Relaxed surfaces of ZrNi2Be3 (Cmmm)

Miller indices refer to the conventional cell with roughly a = 4.8 Å, b = 8.0 Å, c = 3.4 Å. A slab's termination, or an adsorbate's site, needn't be the most stable one. Unless it was free, the lattice is the bulk crystal's, which may come from another functional.

A (010) slab (12 Be, 8 Ni and 4 Zr atoms), relaxed in r2SCAN with the first 9 atoms held:
24
Lattice="3.4682 0 0 0 4.8304 0 0 0 29.5336" pbc="T T F"
Ni 1.734 1.208 12.16
Ni 1.734 3.623 12.16
Be 0 0 12.871
Be 1.734 0 14.135
Zr 0 2.415 14.135
Be 0 0 15.399
Ni 1.734 1.208 16.11
Ni 1.734 3.623 16.11
Be 0 2.415 16.821
Be 0 0 7.599
Ni 1.734 1.178 8.329
Ni 1.734 3.652 8.329
Be 0 2.415 8.752
Zr 0 0 10.155
Be 1.734 2.415 10.201
Be 0 2.415 11.481
Zr 0 0 18.09
Be 1.734 2.415 18.084
Be 0 2.415 19.304
Ni 1.734 1.22 20.096
Ni 1.734 3.61 20.096
Be 0 0 20.763
Zr 0 2.415 21.905
Be 1.734 0 21.976

A (110) slab (12 Be, 8 Ni and 4 Zr atoms), relaxed in r2SCAN with the first 9 atoms held:
24
Lattice="3.4682 0 0 0 4.6293 0 0 0 30.0823" pbc="T T F"
Ni 1.734 1.055 12.28
Be 1.734 3.369 12.28
Be 0 4.447 12.939
Zr 0 2.109 14.341
Ni 1.734 4.424 14.341
Be 0 4.4 15.742
Be 1.734 0.849 16.401
Ni 1.734 3.164 16.401
Be 0 1.927 17.06
Be 0 0.109 7.575
Ni 1.734 3.642 8.213
Be 1.734 1.212 8.29
Be 0 2.367 8.679
Ni 1.734 2.305 10.218
Zr 0 4.628 10.195
Be 0 2.291 11.628
Ni 1.734 1.91 18.463
Zr 0 4.226 18.462
Be 0 1.887 19.859
Be 1.734 2.978 20.507
Ni 1.734 0.695 20.573
Be 0 4.074 21.183
Zr 0 1.78 22.508
Ni 1.734 3.939 22.55

A (001) slab (15 Be, 10 Ni and 5 Zr atoms), relaxed in r2SCAN with the first 12 atoms held:
30
Lattice="4.6293 0 0 -2.1092 4.1209 0 0 0 30.607" pbc="T T F"
Ni 2.315 0 12.702
Ni -1.055 2.06 12.702
Be 1.26 2.06 12.702
Zr 0 0 14.436
Be 2.338 1.401 14.436
Be 0.182 2.72 14.436
Ni 2.315 0 16.171
Ni -1.055 2.06 16.171
Be 1.26 2.06 16.171
Zr 0 0 17.905
Be 2.338 1.401 17.905
Be 0.182 2.72 17.905
Be 2.279 1.437 7.428
Be 0.241 2.684 7.428
Zr 0 0 7.783
Ni 2.315 0 9.173
Ni -1.055 2.06 9.173
Be 1.26 2.06 9.229
Be 2.353 1.392 10.937
Be 0.167 2.729 10.937
Zr 0 0 11.051
Ni 2.315 0 19.628
Ni -1.055 2.06 19.628
Be 1.26 2.06 19.636
Be 2.343 1.398 21.332
Be 0.178 2.722 21.332
Zr 0 0 21.495
Ni 2.315 0 22.982
Ni -1.055 2.06 22.982
Be 1.26 2.06 23.073

A (201) slab (36 Be, 24 Ni and 12 Zr atoms), relaxed in r2SCAN:
72
Lattice="7.8986 0 0 0 8.4526 0 0 0 26.8918" pbc="T T F"
Be 0 8.417 7.721
Be 1.192 1.722 8.293
Be 6.706 1.722 8.293
Be 2.745 5.955 8.31
Be 5.154 5.955 8.31
Ni 1.928 8.06 8.639
Ni 5.97 8.06 8.639
Zr 3.949 1.408 8.657
Ni 1.985 3.857 8.67
Ni 5.914 3.857 8.67
Zr 0 5.696 8.652
Be 0 2.934 9.557
Be 3.949 7.154 9.572
Zr 3.949 4.361 10.283
Zr 0 0.165 10.353
Ni 2.002 2.065 10.368
Ni 5.896 2.065 10.368
Ni 1.959 6.312 10.385
Ni 5.94 6.312 10.385
Be 1.281 4.2 10.668
Be 6.618 4.2 10.668
Be 2.677 8.42 10.686
Be 5.222 8.42 10.686
Be 0 5.732 11.449
Be 3.949 1.515 11.454
Be 2.672 3.029 12.26
Be 5.226 3.029 12.26
Be 1.28 7.253 12.273
Be 6.618 7.253 12.273
Ni 1.964 5.119 12.548
Ni 5.935 5.119 12.548
Ni 1.983 0.905 12.554
Ni 5.915 0.905 12.554
Zr 0 2.785 12.564
Zr 3.949 6.992 12.57
Be 0 0.045 13.447
Be 3.949 4.267 13.444
Zr 3.949 1.527 14.327
Ni 1.966 3.407 14.338
Ni 5.933 3.407 14.338
Zr 0 5.773 14.322
Ni 1.986 7.646 14.344
Ni 5.913 7.646 14.344
Be 1.277 1.283 14.632
Be 6.621 1.283 14.632
Be 2.669 5.512 14.618
Be 5.23 5.512 14.618
Be 0 2.797 15.438
Be 3.949 7.032 15.443
Be 2.669 0.112 16.224
Be 5.23 0.112 16.224
Be 1.273 4.345 16.206
Be 6.626 4.345 16.206
Ni 1.947 2.247 16.524
Ni 5.951 2.247 16.524
Zr 3.949 4.147 16.539
Ni 1.99 6.453 16.506
Ni 5.908 6.453 16.506
Zr 0 8.404 16.609
Be 3.949 1.378 17.335
Be 0 5.61 17.32
Ni 1.964 0.455 18.222
Ni 5.934 0.455 18.222
Zr 0 2.904 18.235
Zr 3.949 7.069 18.24
Ni 2.021 4.705 18.253
Ni 5.878 4.705 18.253
Be 2.757 2.59 18.599
Be 5.142 2.59 18.599
Be 1.204 6.81 18.582
Be 6.694 6.81 18.582
Be 3.949 4.348 19.171

A (131) slab (36 Be, 24 Ni and 12 Zr atoms), relaxed in r2SCAN:
72
Lattice="5.9465 0 0 -0.1219 11.5681 0 0 0 26.5416" pbc="T T F"
Ni 5.877 0.307 7.747
Be 0.208 4.055 8.303
Be 0.064 9.74 8.279
Be 1.872 11.485 8.362
Be 1.026 1.977 8.538
Be 1.96 5.694 8.452
Zr 3.928 2.005 8.579
Ni 4.112 4.871 8.643
Be 0.945 7.713 8.576
Zr 3.808 7.75 8.632
Ni 3.94 10.619 8.555
Ni 2.032 3.801 9.4
Ni 1.929 9.562 9.384
Ni 5.788 8.624 10.235
Ni 5.876 2.915 10.268
Zr -0.059 5.711 10.346
Be 2.805 11.541 10.344
Zr 5.811 11.512 10.28
Be 2.884 5.742 10.42
Be 1.914 1.873 10.478
Be 3.912 3.876 10.537
Be 1.83 7.612 10.476
Be 3.841 9.67 10.488
Ni 3.966 1.835 11.303
Ni 3.869 7.626 11.325
Be 0.061 1.807 12.218
Be 4.003 5.623 12.236
Be 3.907 11.369 12.166
Ni 2.04 0.771 12.345
Be 4.985 3.695 12.345
Be -0.038 7.571 12.28
Zr 1.899 9.52 12.307
Be 4.915 9.469 12.292
Zr 1.977 3.757 12.372
Ni 1.972 6.558 12.385
Ni -0.106 11.381 13.228
Ni -0.016 5.58 13.313
Zr 3.97 1.636 14.169
Be 0.962 1.698 14.197
Ni 3.906 4.622 14.197
Zr 3.925 7.441 14.235
Be 0.909 7.492 14.25
Ni 3.852 10.403 14.156
Be 5.886 3.586 14.324
Be -0.084 9.39 14.262
Be 1.822 11.338 14.306
Be 1.918 5.593 14.376
Ni 1.981 3.559 15.238
Ni 1.956 9.335 15.217
Be 2.034 1.517 16.004
Be 4.032 3.52 16.064
Be 1.983 7.291 16.054
Be 3.994 9.349 16.066
Be 2.94 11.219 16.122
Be 3.02 5.42 16.198
Zr -0.062 11.25 16.195
Ni 0.07 2.478 16.274
Zr 0.013 5.45 16.261
Ni 0.037 8.337 16.307
Ni 3.915 1.592 17.141
Ni 3.895 7.4 17.157
Ni 1.834 0.522 17.898
Zr 2.016 9.211 17.91
Zr 2.018 3.388 17.963
Be 4.92 3.417 18.003
Ni 1.885 6.342 17.986
Be 4.88 9.248 17.966
Be 3.865 11.267 18.089
Be 5.739 1.338 18.239
Be 3.953 5.477 18.18
Be 5.761 7.221 18.262
Ni 0.069 5.086 18.795

A (111) slab (15 Be, 10 Ni and 5 Zr atoms), relaxed in r2SCAN with the first 11 atoms held:
30
Lattice="4.6293 0 0 2.1092 5.3861 0 0 0 27.3653" pbc="T T F"
Zr 4.629 2.233 11.905
Be 3.369 4.926 11.905
Ni 5.684 4.926 11.905
Be 2.338 1.161 12.807
Ni 2.315 3.35 13.232
Be 0.182 0.152 13.656
Be 1.26 1.773 14.558
Ni 3.575 1.773 14.558
Zr 4.629 4.467 14.558
Be 2.338 3.394 15.461
Ni 0.205 0.197 15.885
Be 4.589 2.15 7.642
Ni 4.371 4.394 8.127
Be 2.249 1.229 8.176
Zr 6.722 5.36 9.225
Ni 1.089 2.745 9.275
Be 3.395 2.657 9.297
Be 4.439 4.312 10.213
Ni 2.316 1.108 10.556
Be 2.303 3.306 11.029
Be 4.789 2.387 16.342
Zr 2.494 1.292 17.177
Ni 3.561 4.035 17.247
Be 5.873 4.014 17.204
Be 0.19 0.276 18.074
Ni 4.812 2.499 18.6
Be 4.877 4.655 19
Zr 2.526 3.463 19.628
Ni 1.555 0.871 19.671
Be 3.813 0.962 19.78

A (041) slab (42 Be, 28 Ni and 14 Zr atoms), relaxed in r2SCAN:
84
Lattice="8.3393 0 0 2.7979 9.2467 0 0 0 27.0121" pbc="T T F"
Zr 8.167 0.04 7.756
Be 4.381 1.19 8.104
Be 5.525 5.904 8.197
Be 2.188 1.749 8.392
Be 3.55 6.631 8.413
Ni 6.433 1.87 8.529
Ni 6.818 4.199 8.523
Ni 7.571 6.554 8.508
Ni 8.524 8.744 8.547
Be 8.531 2.747 8.558
Be 9.752 6.87 8.556
Zr 5.764 8.372 9.128
Zr 4.236 3.74 9.235
Be 8.643 4.937 9.565
Be 6.998 0.42 10.032
Ni 0.793 1.021 9.956
Ni 1.668 3.278 10.045
Ni 2.838 7.97 9.997
Be 5.009 1 10.126
Ni 2.34 5.601 10.072
Be 6.455 5.63 10.145
Be 2.973 1.526 10.315
Be 4.402 6.363 10.304
Zr 7.168 2.947 10.894
Zr 8.561 7.428 10.919
Be 4.402 8.74 11.431
Be 2.997 4.137 11.596
Be 9.277 4.736 11.748
Ni 5.095 4.771 11.746
Ni 3.752 0.113 11.79
Be 7.943 0.14 11.827
Ni 4.425 2.452 11.752
Ni 5.852 7.072 11.79
Be 5.881 0.754 12.042
Be 7.213 5.363 12.127
Zr 1.727 1.984 12.599
Zr 3.112 6.629 12.642
Be 5.894 3.297 13.254
Be 7.304 7.869 13.261
Ni 7.308 1.578 13.525
Be 3.856 3.88 13.506
Ni 8.025 3.88 13.506
Ni 8.743 6.182 13.488
Be 5.255 8.503 13.506
Ni 9.424 8.503 13.506
Be 1.818 4.463 13.758
Be 3.206 9.137 13.751
Zr 4.6 1.131 14.37
Zr 5.985 5.776 14.413
Be 8.838 2.397 14.885
Be 10.17 7.006 14.97
Ni 1.86 0.688 15.222
Ni 3.959 7.647 15.222
Be 8.108 7.62 15.185
Ni 2.617 2.989 15.266
Be 6.774 3.024 15.265
Ni 3.286 5.307 15.26
Be 4.715 3.623 15.416
Be 6.108 8.266 15.581
Zr 7.49 0.332 16.093
Zr 8.883 4.813 16.118
Be 3.31 1.397 16.708
Be 4.738 6.234 16.697
Be 1.257 2.13 16.867
Ni 5.371 2.159 16.94
Be 2.703 6.76 16.886
Ni 6.044 4.482 16.967
Be 9.053 7.34 16.98
Ni 7.672 9.037 17.015
Ni 6.919 6.739 17.056
Be 7.408 2.823 17.447
Zr 3.476 4.02 17.777
Zr 4.746 8.634 17.884
Be 6.299 0.89 18.456
Ni 8.48 1.206 18.504
Ni 9.233 3.561 18.489
Be 7.52 5.013 18.454
Ni 9.618 5.89 18.483
Ni 10.325 8.262 18.465
Be 4.161 1.129 18.599
Be 5.524 6.01 18.62
Be 2.187 1.856 18.815
Be 3.33 6.57 18.908
Zr 7.884 7.719 19.256

A (021) slab (30 Be, 20 Ni and 10 Zr atoms), relaxed in r2SCAN:
60
Lattice="5.7843 0 0 -1.7506 8.7783 0 0 0 28.0299" pbc="T T F"
Be -0.071 2.662 7.724
Be 1.974 1.758 8.007
Be 4.063 6.094 8.081
Ni 3.918 2.199 8.817
Ni -0.841 4.349 8.848
Zr 2.043 4.311 8.845
Zr -1.618 8.775 8.841
Ni 1.165 8.775 8.949
Ni 0.174 6.58 8.964
Be 2.279 6.948 9.401
Be 0.154 2.537 9.777
Be 2.11 1.736 10.149
Be 4.083 6.072 10.153
Be 4.071 0.919 10.568
Be 0.179 5.156 10.599
Ni 2.201 5.634 11.311
Ni 3.238 7.825 11.29
Zr 4.094 3.458 11.442
Zr 0.406 7.803 11.358
Ni 0.287 1.201 11.469
Ni 1.24 3.429 11.459
Be 2.279 1.65 12.253
Be 4.218 6.04 12.28
Be 4.155 0.741 12.701
Be 0.37 5.164 12.722
Be 2.307 4.339 13.187
Be -1.534 8.577 13.152
Ni 2.241 0.287 13.95
Zr 0.392 2.478 14.015
Ni 3.284 2.478 14.015
Ni -0.484 6.867 14.015
Zr 2.408 6.867 14.015
Ni 4.327 4.669 14.08
Be 4.26 0.617 14.843
Be 0.566 5.158 14.878
Be 2.412 4.215 15.329
Be -1.337 8.57 15.308
Be 4.289 3.307 15.777
Be 0.599 7.695 15.75
Zr 2.473 1.498 16.588
Ni 5.328 1.527 16.571
Ni 0.496 3.755 16.561
Ni 1.579 5.909 16.74
Zr 4.411 5.932 16.672
Ni 2.616 8.1 16.719
Be -1.147 8.579 17.431
Be 2.496 4.037 17.462
Be 4.457 3.22 17.881
Be 0.734 7.663 17.877
Be 0.629 2.419 18.253
Be 2.538 6.787 18.629
Ni 3.652 4.959 19.081
Ni -1.141 7.154 19.066
Ni 1.624 0.607 19.182
Zr 4.525 0.646 19.185
Ni 2.649 2.757 19.213
Zr 0.65 4.96 19.189
Be 0.754 7.641 19.949
Be 4.594 3.198 20.023
Be 0.854 2.294 20.306

A (221) slab (36 Be, 24 Ni and 12 Zr atoms), relaxed in r2SCAN:
72
Lattice="4.6293 0 0 -0.4109 16.1364 0 0 0 25.6285" pbc="T T F"
Zr 4.571 0.203 7.83
Be 2.336 3.589 7.996
Be 4.275 11.895 8.05
Ni 1.011 5.383 8.449
Ni 2.283 1.532 8.506
Be 3.456 5.411 8.486
Ni 4.357 9.782 8.487
Be 0.915 13.602 8.456
Ni 3.162 13.731 8.496
Be -0.053 7.36 8.699
Be 1.841 15.462 8.727
Zr 0.071 3.036 9.327
Zr 2.067 11.033 9.251
Be 2.238 6.767 9.649
Be -0.138 14.762 9.903
Ni 2.374 4.442 10.148
Be 3.403 8.498 10.148
Ni 1.072 8.566 10.1
Ni -0.181 12.543 10.132
Ni 3.588 0.389 10.194
Be 1.272 0.477 10.25
Be -0.225 10.36 10.494
Be 2.433 2.247 10.573
Zr 0.001 5.978 11
Zr 2.173 14.041 11.034
Be 2.348 9.67 11.57
Be 0.111 1.604 11.663
Ni 2.336 7.423 11.845
Ni 1.067 11.48 11.878
Be 3.365 11.522 11.922
Be 1.258 3.397 11.966
Ni 3.586 3.461 11.994
Ni -0.195 15.533 11.981
Be 2.309 5.226 12.226
Be -0.112 13.324 12.238
Zr 0.051 8.946 12.735
Zr 2.469 0.876 12.894
Be 0.211 4.596 13.402
Be 2.221 12.635 13.39
Ni 3.563 6.361 13.635
Ni 2.305 10.425 13.647
Be 1.262 6.425 13.662
Be 3.374 14.436 13.707
Ni 0.184 2.399 13.783
Ni 1.042 14.479 13.75
Be 2.409 8.218 13.966
Be 0.172 0.152 14.058
Zr 2.519 3.845 14.628
Zr -0.063 11.918 14.594
Be 0.087 7.575 15.055
Be 2.334 15.599 15.135
Be 1.248 9.345 15.378
Ni 3.561 9.433 15.434
Ni 1.448 1.257 15.528
Be 3.746 1.324 15.481
Ni 0.146 5.38 15.481
Ni 2.29 13.415 15.497
Be 2.247 11.196 15.726
Be 0.282 3.055 15.979
Zr 2.449 6.786 16.302
Zr 0.042 14.926 16.378
Be 2.573 2.463 16.929
Be 0.268 10.497 16.902
Ni 2.792 0.04 17.141
Be 3.693 4.411 17.143
Ni 0.237 8.29 17.122
Ni 3.576 12.227 17.132
Ni 1.509 4.439 17.179
Be 1.194 12.357 17.173
Be 0.184 6.233 17.633
Be 2.463 14.063 17.579
Zr 2.578 9.619 17.798

A (130) slab (15 Be, 10 Ni and 5 Zr atoms), relaxed in r2SCAN with the first 12 atoms held:
30
Lattice="3.4682 0 0 0 8.252 0 0 0 25.4493" pbc="T T F"
Ni 1.734 2.005 11.014
Be 1.734 6.131 11.014
Be 0 6.736 12.124
Be 0 1.285 12.216
Zr 0 4.011 12.17
Ni 1.734 8.137 12.17
Be 1.734 1.89 13.326
Ni 1.734 6.016 13.326
Be 0 2.495 14.435
Ni 1.734 3.895 14.482
Be 0 5.296 14.528
Zr 0 8.021 14.482
Be 0 7.04 7.533
Be 0 1.41 7.659
Ni 1.734 0.15 7.753
Zr 0 4.223 7.755
Ni 1.734 6.144 8.547
Be 1.734 2.142 8.696
Be 0 2.702 9.847
Ni 1.734 4.103 9.816
Be 0 5.556 9.933
Zr 0 8.248 9.892
Ni 1.734 1.79 15.637
Be 1.734 5.897 15.621
Zr 0 3.834 16.777
Be 0 6.564 16.814
Ni 1.734 7.894 16.772
Be 0 0.997 16.865
Be 1.734 1.809 17.764
Ni 1.734 5.607 17.786
